Relaxed point defects in InN (P63mc)

Each is one defect in a periodic cell, named by the atoms that it adds and removes. Nearby atoms may have rearranged, and its site needn't be the most stable one. Unless it was free, the lattice is the bulk crystal's, which may come from another functional.

One N vacancy (In54N53, charge +1), loosely relaxed in r2SCAN:
107
Lattice="10.6155 0 0 5.3077 9.1933 0 0 0 17.2726" pbc="T T T"
N 10.609 0.002 2.184
N 5.3 3.061 2.163
N 8.847 3.055 2.184
N 12.368 3.054 2.182
N 7.067 6.121 2.164
N 10.607 6.125 2.161
N 14.147 6.122 2.163
N 8.839 9.186 2.16
N 12.377 9.188 2.162
In 3.538 2.032 2.857
In 7.062 2.033 2.86
In 10.606 2.036 2.874
In 5.299 5.101 2.868
In 8.839 5.112 2.864
In 12.375 5.111 2.858
In 7.078 8.16 2.864
In 10.608 8.167 2.863
In 14.138 8.162 2.861
N 3.526 2.049 5.034
N 7.086 2.046 5.037
N 5.307 5.107 5.037
N 8.85 5.099 5.038
N 12.382 5.096 5.035
N 7.07 8.18 5.037
N 10.616 8.174 5.034
N 14.16 8.179 5.037
In 1.778 1.015 5.76
In 5.305 1.013 5.764
In 8.842 1.019 5.755
In 3.545 4.091 5.768
In 7.071 4.093 5.767
In 10.614 4.104 5.764
In 5.309 7.142 5.766
In 8.851 7.156 5.765
In 12.375 7.154 5.764
N 1.758 1.026 7.908
N 5.305 1.025 7.92
N 8.852 1.024 7.905
N 3.538 4.085 7.925
N 7.076 4.086 7.926
N 10.614 4.072 7.909
N 5.307 7.148 7.925
N 8.844 7.148 7.922
N 12.385 7.146 7.921
In 1.775 3.066 8.647
In 5.307 3.066 8.646
In 8.836 3.063 8.647
In 3.54 6.126 8.645
In 7.074 6.127 8.646
In 10.613 6.13 8.639
In 5.304 9.184 8.647
In 8.847 9.189 8.637
In 12.378 9.189 8.636
N 0.005 0.004 10.8
N 3.54 0.003 10.794
N 7.083 0.003 10.793
N 1.774 3.066 10.8
N 5.313 3.068 10.802
N 8.852 3.066 10.8
N 3.544 6.131 10.801
N 7.082 6.131 10.802
N 10.62 6.128 10.795
In 1.774 1.024 11.516
In 5.313 1.026 11.51
In 8.851 1.024 11.516
In 3.545 4.089 11.514
In 7.082 4.089 11.514
In 10.621 4.088 11.516
In 5.313 7.153 11.514
In 8.85 7.153 11.511
In 12.391 7.152 11.51
N 1.771 1.02 13.681
N 5.309 1.021 13.679
N 8.846 1.02 13.681
N 3.539 4.085 13.68
N 7.078 4.085 13.68
N 10.616 4.085 13.681
N 5.309 7.15 13.68
N 8.847 7.149 13.679
N 12.386 7.149 13.68
In 3.539 2.044 14.394
In 7.079 2.044 14.394
In 10.616 2.042 14.389
In 5.309 5.107 14.39
In 8.847 5.105 14.393
In 12.387 5.105 14.394
In 7.077 8.171 14.393
In 10.617 8.171 14.39
In 14.157 8.171 14.394
N 3.534 2.042 16.569
N 7.077 2.043 16.569
N 10.613 2.04 16.561
N 5.306 5.106 16.561
N 8.844 5.103 16.568
N 12.383 5.103 16.569
N 7.073 8.17 16.568
N 10.614 8.17 16.56
N 14.155 8.171 16.569
In 10.615 0.005 17.269
In 5.306 3.065 17.266
In 8.851 3.06 17.27
In 12.376 3.059 17.269
In 3.539 6.126 17.265
In 7.074 6.126 17.266
In 10.614 6.129 17.267
In 8.846 9.19 17.267
In 12.382 9.191 17.267

One In vacancy (In53N54, charge -3), relaxed in r2SCAN:
107
Lattice="10.6155 0 0 5.3077 9.1933 0 0 0 17.2726" pbc="T T T"
N 5.296 3.059 2.172
N 8.826 3.064 2.172
N 12.38 3.066 2.169
N 7.066 6.113 2.171
N 10.601 6.121 2.157
N 14.135 6.11 2.169
N 8.845 9.19 2.168
N 12.358 9.188 2.168
N 15.907 9.185 2.314
In 10.605 1.999 2.812
In 7.034 8.186 2.81
In 14.17 8.182 2.809
In 3.52 2.033 2.854
In 7.072 2.03 2.855
In 5.293 5.11 2.855
In 8.83 5.099 2.85
In 12.372 5.099 2.851
In 10.601 8.166 2.852
N 3.534 2.043 5.042
N 7.073 2.042 5.043
N 10.611 2.064 5.045
N 5.302 5.109 5.043
N 8.843 5.109 5.04
N 12.376 5.109 5.041
N 7.091 8.163 5.044
N 10.61 8.168 5.041
N 14.129 8.161 5.043
In 1.75 1.014 5.724
In 5.303 1.018 5.741
In 8.857 1.012 5.722
In 3.53 4.087 5.74
In 7.073 4.087 5.74
In 10.609 4.084 5.745
In 12.379 7.15 5.745
In 5.302 7.168 5.721
In 8.839 7.15 5.745
N 1.773 1.027 7.911
N 5.311 1.026 7.918
N 8.848 1.026 7.91
N 3.542 4.09 7.917
N 7.078 4.089 7.917
N 10.617 4.093 7.923
N 5.31 7.154 7.908
N 8.851 7.153 7.923
N 12.384 7.153 7.923
In 0.002 0.004 8.625
In 3.537 0.003 8.632
In 7.082 0.003 8.632
In 1.769 3.066 8.632
In 5.309 3.068 8.638
In 8.849 3.064 8.632
In 3.542 6.136 8.632
In 7.076 6.135 8.632
In 10.616 6.132 8.638
N 0.011 0.01 10.783
N 3.55 0.011 10.788
N 7.088 0.012 10.788
N 1.781 3.074 10.788
N 5.317 3.073 10.798
N 8.855 3.073 10.789
N 3.551 6.138 10.788
N 7.086 6.137 10.788
N 10.626 6.138 10.785
In 1.779 1.031 11.525
In 5.319 1.026 11.527
In 8.861 1.03 11.527
In 3.546 4.099 11.527
In 7.091 4.098 11.527
In 10.626 4.099 11.525
In 5.319 7.165 11.526
In 8.86 7.158 11.524
In 12.394 7.16 11.524
N 1.771 1.024 13.663
N 5.31 1.021 13.682
N 8.85 1.023 13.666
N 3.538 4.09 13.682
N 7.079 4.089 13.682
N 10.617 4.087 13.661
N 5.311 7.155 13.665
N 8.847 7.153 13.66
N 12.39 7.154 13.66
In 3.531 2.04 14.413
In 7.091 2.039 14.413
In 5.31 5.124 14.413
In 8.86 5.117 14.424
In 12.375 5.119 14.422
In 10.62 8.159 14.422
In 10.621 2.027 14.473
In 7.065 8.186 14.472
In 14.179 8.188 14.475
N 10.612 2.119 16.546
N 7.141 8.133 16.545
N 14.079 8.13 16.545
N 3.545 2.047 16.57
N 7.063 2.042 16.569
N 5.3 5.098 16.569
N 8.823 5.094 16.579
N 12.392 5.095 16.578
N 10.609 8.185 16.578
In 10.607 6.124 17.243
In 8.881 3.021 17.259
In 12.341 3.025 17.256
In 5.306 3.065 17.27
In 7.057 6.184 17.259
In 14.159 6.182 17.256
In 8.79 9.176 17.255
In 12.432 9.171 17.256

One In vacancy (In53N54, charge -2, atomic moments summing to 0.7 μB), relaxed in r2SCAN:
107
Lattice="10.6155 0 0 5.3077 9.1933 0 0 0 17.2726" pbc="T T T"
In 7.067 0.04 0.032
In 5.307 3.065 0.008
In 3.564 6.096 0.032
N 5.299 3.06 2.176
N 8.833 3.065 2.171
N 12.377 3.06 2.168
N 7.07 6.117 2.171
N 10.607 6.124 2.161
N 14.141 6.113 2.186
N 8.839 9.189 2.166
N 12.365 9.191 2.186
N 15.893 9.175 2.27
In 10.603 1.982 2.813
In 7.019 8.191 2.814
In 14.175 8.183 2.849
In 3.52 2.033 2.861
In 7.078 2.043 2.873
In 5.307 5.109 2.873
In 8.835 5.101 2.86
In 12.368 5.091 2.864
In 10.594 8.166 2.863
N 3.535 2.043 5.043
N 7.074 2.044 5.05
N 10.611 2.058 5.037
N 5.305 5.109 5.05
N 8.844 5.11 5.042
N 12.378 5.107 5.043
N 7.086 8.165 5.037
N 10.609 8.171 5.043
N 14.13 8.161 5.059
In 1.752 1.015 5.727
In 5.302 1.02 5.746
In 8.856 1.016 5.733
In 3.533 4.086 5.747
In 7.076 4.088 5.749
In 10.609 4.081 5.745
In 5.305 7.166 5.733
In 8.837 7.152 5.746
In 12.375 7.147 5.751
N 1.772 1.027 7.911
N 5.31 1.028 7.921
N 8.847 1.027 7.916
N 3.542 4.09 7.921
N 7.078 4.09 7.923
N 10.617 4.091 7.922
N 5.31 7.155 7.916
N 8.849 7.155 7.923
N 12.384 7.153 7.926
In 0.002 0.005 8.625
In 3.537 0.005 8.631
In 7.08 0.004 8.632
In 1.77 3.067 8.631
In 5.309 3.068 8.64
In 8.849 3.067 8.632
In 3.541 6.135 8.632
In 7.077 6.135 8.631
In 10.615 6.132 8.633
N 0.011 0.011 10.786
N 3.551 0.012 10.789
N 7.088 0.012 10.794
N 1.782 3.076 10.789
N 5.319 3.075 10.802
N 8.856 3.078 10.792
N 3.551 6.138 10.793
N 7.09 6.137 10.791
N 10.627 6.139 10.783
In 1.781 1.034 11.516
In 5.318 1.029 11.523
In 8.861 1.037 11.512
In 3.547 4.097 11.523
In 7.091 4.099 11.524
In 10.628 4.1 11.518
In 5.324 7.162 11.51
In 8.863 7.16 11.515
In 12.391 7.158 11.512
N 1.776 1.028 13.659
N 5.314 1.025 13.684
N 8.853 1.033 13.664
N 3.544 4.092 13.684
N 7.087 4.093 13.685
N 10.622 4.094 13.66
N 5.319 7.153 13.662
N 8.857 7.154 13.657
N 12.387 7.154 13.665
In 3.534 2.042 14.412
In 7.089 2.047 14.408
In 5.316 5.119 14.407
In 8.865 5.121 14.422
In 12.38 5.111 14.416
In 7.078 8.19 14.443
In 10.614 8.169 14.416
In 14.177 8.187 14.364
In 10.63 2.037 14.452
N 10.608 2.125 16.528
N 13.915 8.033 16.469
N 7.156 8.117 16.517
N 3.548 2.048 16.572
N 7.073 2.056 16.568
N 5.317 5.099 16.567
N 8.837 5.102 16.578
N 12.4 5.104 16.579
N 10.624 8.189 16.58
In 8.89 3.037 17.268
In 12.34 3.011 17.263
In 10.611 6.127 17.257
In 7.074 6.179 17.268
In 8.777 9.183 17.263

One interstitial N atom (In54N55, charge +1, atomic moments summing to 1.4 μB), loosely relaxed in r2SCAN:
109
Lattice="10.6155 0 0 5.3077 9.1933 0 0 0 17.2726" pbc="T T T"
In 3.531 0 0.007
In 1.769 3.055 0.008
In 5.312 3.065 0.011
In 8.849 3.056 0.009
In 7.072 6.134 0.01
In 10.612 6.125 0.007
N 15.504 8.934 1.796
N 3.609 0.014 2.171
N 7.043 0.007 2.158
N 1.819 3.114 2.17
N 5.329 3.074 2.173
N 8.853 3.062 2.181
N 3.528 6.087 2.159
N 7.082 6.133 2.182
N 10.61 6.123 2.178
N 0.514 0.293 2.478
In 7.079 2.038 2.888
In 3.561 2.053 2.882
In 5.307 5.108 2.888
In 8.845 5.104 2.896
In 12.382 5.122 2.901
In 10.631 8.16 2.9
In 10.659 2.341 3.034
In 13.918 8.031 2.97
In 7.361 8.057 3.036
N 3.547 2.047 5.047
N 7.088 2.047 5.049
N 5.317 5.114 5.05
N 10.633 2.09 5.143
N 8.86 5.114 5.065
N 12.398 5.126 5.07
N 7.128 8.162 5.145
N 10.639 8.173 5.068
N 14.175 8.183 5.074
In 1.792 1.034 5.802
In 5.316 1.03 5.775
In 8.852 1.043 5.787
In 3.551 4.088 5.776
In 7.084 4.089 5.775
In 10.631 4.138 5.846
In 5.33 7.143 5.787
In 8.9 7.136 5.847
In 12.396 7.156 5.826
N 5.319 1.03 7.937
N 8.859 1.03 7.944
N 3.552 4.091 7.937
N 7.088 4.092 7.935
N 5.321 7.158 7.944
N 1.786 1.031 7.958
N 10.631 4.102 7.987
N 8.869 7.155 7.987
N 12.402 7.16 7.971
In 0.013 0.008 8.655
In 3.554 0.014 8.669
In 7.087 0.018 8.658
In 1.789 3.071 8.67
In 5.32 3.071 8.655
In 8.852 3.072 8.659
In 3.559 6.129 8.659
In 7.087 6.13 8.659
In 10.635 6.14 8.689
N 0.015 0.01 10.814
N 3.556 0.01 10.826
N 7.089 0.012 10.815
N 1.786 3.077 10.827
N 5.322 3.073 10.816
N 8.856 3.078 10.815
N 3.554 6.135 10.816
N 7.093 6.133 10.814
N 10.626 6.136 10.828
In 1.786 1.032 11.519
In 5.324 1.033 11.531
In 8.859 1.036 11.51
In 3.556 4.095 11.532
In 7.089 4.095 11.53
In 10.627 4.097 11.518
In 5.326 7.156 11.509
In 8.861 7.156 11.517
In 12.393 7.156 11.503
N 1.776 1.024 13.691
N 5.314 1.021 13.7
N 8.849 1.025 13.68
N 3.543 4.088 13.701
N 7.079 4.085 13.698
N 10.612 4.1 13.682
N 5.313 7.149 13.68
N 8.858 7.138 13.681
N 12.356 7.131 13.657
In 14.119 8.15 14.309
In 3.547 2.045 14.41
In 7.083 2.043 14.407
In 10.62 2.067 14.358
In 5.313 5.11 14.407
In 8.846 5.106 14.412
In 12.383 5.106 14.401
In 7.102 8.161 14.357
In 10.615 8.168 14.401
N 10.612 2.055 16.541
N 14.074 8.123 16.465
N 7.087 8.16 16.539
N 3.539 2.04 16.583
N 7.081 2.037 16.581
N 5.307 5.111 16.581
N 8.838 5.101 16.587
N 12.37 5.092 16.57
N 10.597 8.163 16.569
In 15.867 9.159 16.926
In 14.14 6.117 17.264
In 12.37 9.183 17.263

One interstitial N atom (In54N55, charge +3), loosely relaxed in r2SCAN:
109
Lattice="10.6155 0 0 5.3077 9.1933 0 0 0 17.2726" pbc="T T T"
N 10.571 0 2.135
N 5.255 3.054 2.139
N 8.71 3.107 2.078
N 12.306 3.065 2.14
N 7.006 6.078 2.134
N 8.813 9.118 2.149
N 10.576 6.105 2.171
N 14.109 6.122 2.159
N 12.347 9.189 2.158
In 3.475 2.001 2.405
In 10.46 2.076 2.67
In 7.018 2.03 2.849
In 7.007 8.106 2.764
In 14.115 8.167 2.85
In 5.24 5.088 2.858
In 8.788 5.109 2.855
In 12.352 5.106 2.86
In 10.61 8.144 2.868
N 10.337 2.178 4.833
N 6.982 2.063 5.021
N 5.234 5.032 5.04
N 12.37 5.051 5.04
N 8.777 5.16 5.027
N 7 8.122 4.956
N 10.611 8.146 5.044
N 14.129 8.17 5.03
In 1.304 0.953 5.297
In 8.738 1.021 5.739
In 10.538 4.13 5.727
In 5.246 7.099 5.747
In 8.805 7.193 5.743
In 7.052 4.094 5.765
In 12.386 7.119 5.767
In 5.435 0.905 5.895
In 3.485 4.155 5.89
N 3.313 1.656 6.093
N 2.888 1.238 7.288
N 1.575 1.275 7.521
N 9.001 1.042 7.886
N 7.133 4.111 7.919
N 10.621 4.136 7.886
N 12.478 7.134 7.929
N 5.399 7.16 7.901
N 8.912 7.188 7.905
N 5.624 1.017 8.021
N 3.611 4.093 8.006
In 8.886 3.073 8.643
In 10.68 6.154 8.643
In 5.38 9.167 8.649
In 5.413 3.063 8.694
In 12.373 3.3 8.728
In 7.162 6.14 8.653
In 3.637 6.155 8.689
In 12.63 9.153 8.713
In 9.291 9.09 8.771
N 0.1 0.014 10.777
N 3.629 0.021 10.833
N 1.819 3.079 10.821
N 5.373 3.071 10.834
N 8.906 3.071 10.792
N 3.612 6.133 10.827
N 7.147 6.142 10.798
N 10.677 6.143 10.793
N 12.49 9.185 10.85
In 1.851 1.037 11.53
In 8.943 1.041 11.532
In 3.613 4.09 11.544
In 7.145 4.102 11.523
In 10.649 4.107 11.537
In 8.907 7.148 11.536
In 12.45 7.142 11.538
In 5.385 7.16 11.523
In 5.421 1.04 11.558
N 1.805 1.021 13.684
N 5.34 1.012 13.705
N 8.889 1.015 13.682
N 3.563 4.071 13.699
N 7.109 4.086 13.68
N 10.642 4.087 13.686
N 12.416 7.14 13.688
N 5.336 7.152 13.675
N 8.877 7.157 13.681
In 3.573 2.032 14.411
In 7.115 2.039 14.375
In 10.646 2.043 14.388
In 5.335 5.107 14.378
In 8.873 5.117 14.384
In 12.412 5.106 14.392
In 7.102 8.166 14.384
In 10.653 8.158 14.394
In 14.18 8.165 14.389
N 7.056 2.02 16.535
N 5.283 5.104 16.544
N 8.833 5.124 16.541
N 3.52 2.019 16.611
N 10.581 2.039 16.563
N 12.371 5.113 16.559
N 10.623 8.147 16.561
N 7.053 8.152 16.554
N 14.136 8.16 16.553
In 5.318 3.071 17.205
In 8.795 3.084 17.199
In 12.341 3.08 17.194
In 7.052 6.106 17.24
In 8.841 9.127 17.203
In 15.899 9.179 17.231
In 10.601 6.114 17.271
In 14.138 6.127 17.261
In 12.377 9.185 17.26

One interstitial N atom (In54N55, charge -1), loosely relaxed in r2SCAN:
109
Lattice="10.6155 0 0 5.3077 9.1933 0 0 0 17.2726" pbc="T T T"
In 3.55 6.132 -0.001
N 1.772 3.065 2.134
N 5.326 3.072 2.125
N 8.855 3.069 2.138
N 7.086 6.124 2.142
N 5.309 9.192 2.139
N 8.852 9.186 2.132
N 7.08 0.002 2.159
N 3.547 6.125 2.16
N 10.626 6.13 2.158
In 3.559 2.049 2.807
In 10.616 2.043 2.843
In 7.079 8.164 2.838
In 7.085 2.053 2.852
In 5.32 5.101 2.862
In 8.853 5.107 2.862
In 12.393 5.102 2.867
In 10.618 8.173 2.868
In 14.156 8.17 2.861
N 3.595 2.066 4.943
N 10.616 2.045 5.01
N 7.097 2.062 5.014
N 5.326 5.103 5.026
N 8.863 5.117 5.029
N 12.403 5.104 5.035
N 7.076 8.164 5.002
N 10.624 8.181 5.037
N 14.156 8.171 5.029
In 1.812 1.04 5.637
In 5.323 1.042 5.738
In 8.849 1.023 5.735
In 10.63 4.083 5.74
In 5.31 7.146 5.734
In 8.846 7.165 5.743
In 3.555 4.067 5.752
In 7.097 4.095 5.762
In 12.39 7.148 5.754
N 2.333 1.287 7.658
N 8.814 1.032 7.888
N 5.424 1.057 7.894
N 3.598 4.136 7.912
N 7.124 4.107 7.932
N 10.629 4.104 7.9
N 5.309 7.118 7.892
N 8.861 7.153 7.908
N 12.395 7.15 7.924
In 7.097 0.002 8.639
In 5.339 3.079 8.625
In 8.889 3.05 8.639
In 3.552 6.129 8.64
In 10.619 6.131 8.631
In 7.089 6.153 8.641
In 9.014 9.172 8.629
In 12.417 3.2 8.678
N 1.468 1.001 8.807
In 15.695 9.062 8.751
N 7.094 0.01 10.8
N 5.343 3.083 10.795
N 8.882 3.071 10.805
N 12.433 3.178 10.842
N 3.563 6.144 10.801
N 10.633 6.145 10.79
N 7.098 6.152 10.805
N 8.941 9.187 10.783
N 15.823 9.139 10.914
In 1.764 1.029 11.224
In 5.341 1.043 11.519
In 3.59 4.115 11.538
In 7.114 4.103 11.499
In 10.643 4.113 11.524
In 8.875 7.175 11.508
In 12.407 7.161 11.498
In 8.829 1.042 11.569
In 5.321 7.132 11.569
N 1.782 1.026 13.522
N 5.329 1.034 13.684
N 8.844 1.036 13.726
N 3.57 4.098 13.7
N 7.1 4.097 13.671
N 10.631 4.1 13.686
N 5.323 7.141 13.724
N 8.865 7.159 13.672
N 12.403 7.156 13.667
In 3.521 2.03 14.338
In 10.661 2.034 14.341
In 7.094 8.215 14.344
In 7.084 2.063 14.408
In 5.336 5.106 14.414
In 8.866 5.122 14.391
In 12.408 5.115 14.387
In 10.637 8.18 14.382
In 14.168 8.178 14.398
N 3.542 2.041 16.522
N 10.633 2.042 16.522
N 7.087 8.182 16.524
N 10.631 8.172 16.549
N 7.088 2.047 16.568
N 5.321 5.112 16.572
N 8.86 5.114 16.555
N 12.397 5.115 16.554
N 14.159 8.172 16.564
In 0.011 0.005 17.247
In 3.55 0.001 17.243
In 1.778 3.068 17.245
In 5.312 3.066 17.247
In 8.867 3.068 17.25
In 7.086 0.004 17.269
In 7.092 6.141 17.255
In 10.63 6.133 17.268

One interstitial N atom (In54N55, charge -3), relaxed in r2SCAN:
109
Lattice="10.6155 0 0 5.3077 9.1933 0 0 0 17.2726" pbc="T T T"
In 5.287 3.048 0.039
In 8.863 3.046 0.038
In 7.074 6.148 0.036
In 10.622 6.127 0.015
In 14.141 6.126 0.013
In 12.381 9.177 0.011
N 12.369 3.204 2.016
N 8.979 9.093 2.006
N 15.767 9.096 2.008
N 5.278 3.041 2.191
N 8.861 3.036 2.189
N 7.066 6.15 2.186
N 10.609 6.114 2.168
N 14.138 6.112 2.165
N 12.372 9.181 2.163
In 3.457 1.982 2.913
In 7.068 2.026 2.881
In 10.678 1.976 2.912
In 5.294 5.1 2.88
In 8.838 5.097 2.879
In 12.373 5.099 2.88
In 14.126 8.149 2.873
In 10.617 8.151 2.875
In 7.065 8.256 2.896
N 1.764 1.012 3.592
N 7.078 2.042 5.047
N 5.306 5.118 5.046
N 8.849 5.116 5.044
N 12.386 5.112 5.066
N 10.622 8.173 5.062
N 14.144 8.17 5.062
N 3.673 2.123 5.206
N 10.481 2.12 5.206
N 7.075 8.036 5.198
In 1.771 1.035 5.671
In 7.077 4.09 5.73
In 5.337 1.028 5.795
In 8.818 1.024 5.793
In 3.558 4.112 5.794
In 10.598 4.111 5.789
In 5.295 7.136 5.786
In 8.857 7.135 5.784
In 12.382 7.149 5.757
N 1.777 1.032 7.913
N 7.08 4.09 7.917
N 12.387 7.154 7.937
N 5.33 1.012 7.984
N 8.834 1.012 7.981
N 3.54 4.114 7.983
N 10.622 4.111 7.978
N 8.868 7.15 7.973
N 5.293 7.15 7.975
In 0.018 0.013 8.62
In 3.53 0.011 8.622
In 1.772 3.06 8.623
In 5.31 3.068 8.626
In 8.849 3.068 8.623
In 7.08 6.134 8.62
In 10.626 6.139 8.659
In 14.147 6.143 8.66
In 12.389 9.182 8.663
N 0.011 0.008 10.798
N 3.547 0.008 10.799
N 7.087 0.004 10.82
N 1.779 3.073 10.8
N 5.322 3.075 10.799
N 8.85 3.075 10.797
N 3.547 6.139 10.818
N 7.086 6.129 10.794
N 10.625 6.137 10.817
In 1.78 1.031 11.497
In 5.318 1.031 11.499
In 8.857 1.032 11.498
In 3.551 4.094 11.499
In 7.087 4.094 11.517
In 10.622 4.093 11.499
In 5.322 7.157 11.497
In 8.853 7.157 11.498
In 12.393 7.156 11.502
N 12.387 7.147 13.639
N 1.771 1.021 13.656
N 5.318 1.021 13.66
N 8.84 1.022 13.66
N 3.546 4.091 13.661
N 7.078 4.085 13.684
N 10.61 4.09 13.661
N 5.309 7.141 13.66
N 8.849 7.141 13.66
In 3.546 2.045 14.367
In 7.08 2.041 14.411
In 10.614 2.045 14.369
In 5.309 5.108 14.412
In 8.849 5.107 14.413
In 12.387 5.117 14.367
In 7.08 8.168 14.37
In 10.63 8.163 14.363
In 14.146 8.164 14.361
N 3.542 2.041 16.503
N 10.607 2.039 16.506
N 12.38 5.132 16.501
N 10.644 8.144 16.496
N 14.117 8.144 16.494
N 7.074 8.163 16.508
N 7.074 2.039 16.571
N 5.307 5.1 16.572
N 8.839 5.099 16.573
In 12.384 3.082 17.214
In 8.872 9.177 17.209
In 15.892 9.173 17.212

One interstitial N atom (In54N55, charge +2, atomic moments summing to 0.7 μB), loosely relaxed in r2SCAN:
109
Lattice="10.6155 0 0 5.3077 9.1933 0 0 0 17.2726" pbc="T T T"
In 5.311 3.068 0.002
In 8.846 3.057 0
In 10.617 6.126 -0.002
N 15.527 8.923 1.809
N 3.601 0.024 2.157
N 7.045 0.021 2.153
N 1.802 3.082 2.168
N 5.319 3.081 2.167
N 8.846 3.058 2.174
N 3.538 6.11 2.16
N 7.084 6.124 2.169
N 10.617 6.125 2.173
N 0.472 0.262 2.484
In 3.566 2.057 2.893
In 7.067 2.054 2.895
In 5.314 5.108 2.896
In 8.851 5.101 2.893
In 12.38 5.11 2.896
In 10.623 8.162 2.894
In 7.426 8.012 3.041
In 13.818 7.998 3.028
In 10.634 2.399 3.076
N 3.548 2.048 5.049
N 7.087 2.048 5.05
N 5.318 5.116 5.049
N 8.859 5.116 5.059
N 12.397 5.12 5.059
N 7.108 8.175 5.123
N 10.631 8.175 5.058
N 14.162 8.182 5.091
N 10.628 2.08 5.156
In 1.8 1.041 5.819
In 5.317 1.03 5.784
In 8.838 1.044 5.812
In 3.553 4.089 5.784
In 7.083 4.09 5.783
In 5.322 7.138 5.799
In 8.893 7.137 5.85
In 12.374 7.144 5.845
In 10.627 4.142 5.859
N 5.32 1.029 7.939
N 3.552 4.092 7.938
N 7.089 4.092 7.937
N 5.321 7.159 7.947
N 1.786 1.03 7.965
N 8.858 1.029 7.958
N 10.63 4.101 7.991
N 8.863 7.158 7.983
N 12.398 7.158 7.978
In 0.014 0.007 8.665
In 3.556 0.015 8.676
In 7.085 0.016 8.671
In 1.791 3.072 8.676
In 5.32 3.07 8.659
In 8.851 3.073 8.67
In 3.559 6.128 8.666
In 7.085 6.128 8.666
In 10.629 6.139 8.695
N 0.016 0.01 10.821
N 3.558 0.01 10.83
N 7.09 0.011 10.824
N 1.788 3.077 10.83
N 5.324 3.074 10.818
N 8.859 3.08 10.823
N 3.555 6.136 10.82
N 7.094 6.134 10.819
N 10.627 6.137 10.831
In 1.787 1.033 11.517
In 5.325 1.034 11.531
In 8.86 1.037 11.509
In 3.558 4.096 11.53
In 7.089 4.095 11.529
In 10.63 4.098 11.516
In 5.327 7.156 11.509
In 8.863 7.156 11.514
In 12.394 7.155 11.502
N 1.778 1.024 13.693
N 5.315 1.023 13.701
N 8.85 1.026 13.685
N 3.546 4.09 13.7
N 7.081 4.089 13.699
N 10.618 4.105 13.684
N 8.869 7.134 13.68
N 12.361 7.13 13.664
N 5.315 7.152 13.685
In 10.621 2.075 14.336
In 7.115 8.155 14.329
In 14.119 8.151 14.291
In 3.549 2.048 14.4
In 7.082 2.048 14.4
In 5.314 5.109 14.4
In 8.849 5.104 14.403
In 12.39 5.105 14.398
In 10.62 8.172 14.393
N 10.613 2.049 16.542
N 14.087 8.133 16.476
N 7.104 8.152 16.533
N 3.539 2.043 16.578
N 7.081 2.043 16.578
N 5.31 5.114 16.579
N 8.849 5.099 16.582
N 12.378 5.094 16.575
N 10.609 8.163 16.567
In 15.892 9.154 16.802
In 3.547 0.006 17.26
In 7.062 0.003 17.251
In 1.773 3.055 17.268
In 3.533 6.116 17.255
In 7.081 6.121 17.268

One interstitial N atom (In54N55, charge -2, atomic moments summing to 0.8 μB), loosely relaxed in r2SCAN:
109
Lattice="10.6155 0 0 5.3077 9.1933 0 0 0 17.2726" pbc="T T T"
In 8.86 3.05 0.025
In 5.296 3.052 0.03
In 7.076 6.142 0.02
In 10.624 6.122 0.012
In 14.144 6.123 0.012
In 12.384 9.177 0.005
N 8.968 9.116 2.028
N 15.764 9.09 2.028
N 12.388 3.138 2.071
N 5.289 3.047 2.187
N 8.857 3.048 2.18
N 3.518 6.093 2.166
N 7.072 6.146 2.175
N 10.619 6.102 2.169
N 12.368 9.184 2.158
In 3.51 1.979 2.925
In 7.073 2.027 2.878
In 10.63 1.972 2.908
In 5.301 5.104 2.878
In 8.839 5.102 2.878
In 12.378 5.078 2.892
In 10.623 8.147 2.873
In 14.11 8.134 2.871
In 7.062 8.24 2.853
N 1.745 1.013 3.59
N 7.08 2.051 5.044
N 5.317 5.136 5.045
N 8.842 5.134 5.046
N 12.383 5.11 5.071
N 7.063 8.094 5.132
N 10.62 8.181 5.056
N 14.13 8.173 5.055
N 3.668 2.131 5.173
N 10.483 2.116 5.178
In 1.776 1.074 5.701
In 7.078 4.094 5.738
In 5.34 1.032 5.791
In 8.812 1.022 5.794
In 3.567 4.128 5.794
In 10.591 4.116 5.791
In 12.374 7.15 5.765
In 5.292 7.16 5.771
In 8.843 7.164 5.766
N 1.776 1.038 7.913
N 7.079 4.088 7.919
N 8.854 7.155 7.949
N 12.382 7.152 7.941
N 5.324 1.015 7.972
N 8.833 1.01 7.977
N 3.543 4.11 7.975
N 10.615 4.108 7.971
N 5.299 7.154 7.955
In 0.015 0.012 8.623
In 3.531 0.01 8.624
In 5.311 3.067 8.631
In 8.847 3.064 8.629
In 12.386 3.069 8.629
In 7.077 6.131 8.623
In 10.615 6.141 8.651
In 14.151 6.143 8.653
In 12.385 9.183 8.664
N 0.011 0.006 10.796
N 3.546 0.006 10.797
N 7.085 -0.001 10.821
N 1.777 3.073 10.801
N 5.32 3.072 10.802
N 8.85 3.071 10.8
N 3.547 6.136 10.811
N 7.085 6.128 10.794
N 10.621 6.136 10.809
In 1.779 1.03 11.497
In 5.317 1.028 11.501
In 8.856 1.028 11.501
In 3.55 4.093 11.501
In 7.086 4.092 11.516
In 10.621 4.092 11.502
In 12.392 7.149 11.503
In 5.32 7.156 11.498
In 8.851 7.155 11.5
N 12.389 7.138 13.647
N 1.773 1.022 13.66
N 5.317 1.019 13.664
N 8.846 1.021 13.665
N 3.546 4.089 13.665
N 7.08 4.084 13.685
N 10.614 4.087 13.666
N 5.312 7.144 13.662
N 8.85 7.143 13.663
In 3.548 2.044 14.375
In 7.082 2.039 14.407
In 10.618 2.044 14.38
In 5.31 5.109 14.408
In 8.852 5.108 14.408
In 12.388 5.11 14.383
In 7.082 8.169 14.375
In 10.632 8.161 14.367
In 14.148 8.162 14.366
N 3.548 2.038 16.518
N 10.612 2.035 16.527
N 12.383 5.109 16.528
N 10.646 8.14 16.505
N 14.12 8.142 16.504
N 7.077 8.165 16.52
N 7.077 2.039 16.57
N 5.308 5.101 16.571
N 8.843 5.1 16.571
In 1.777 3.061 17.241
In 8.878 9.174 17.212
In 15.893 9.167 17.217
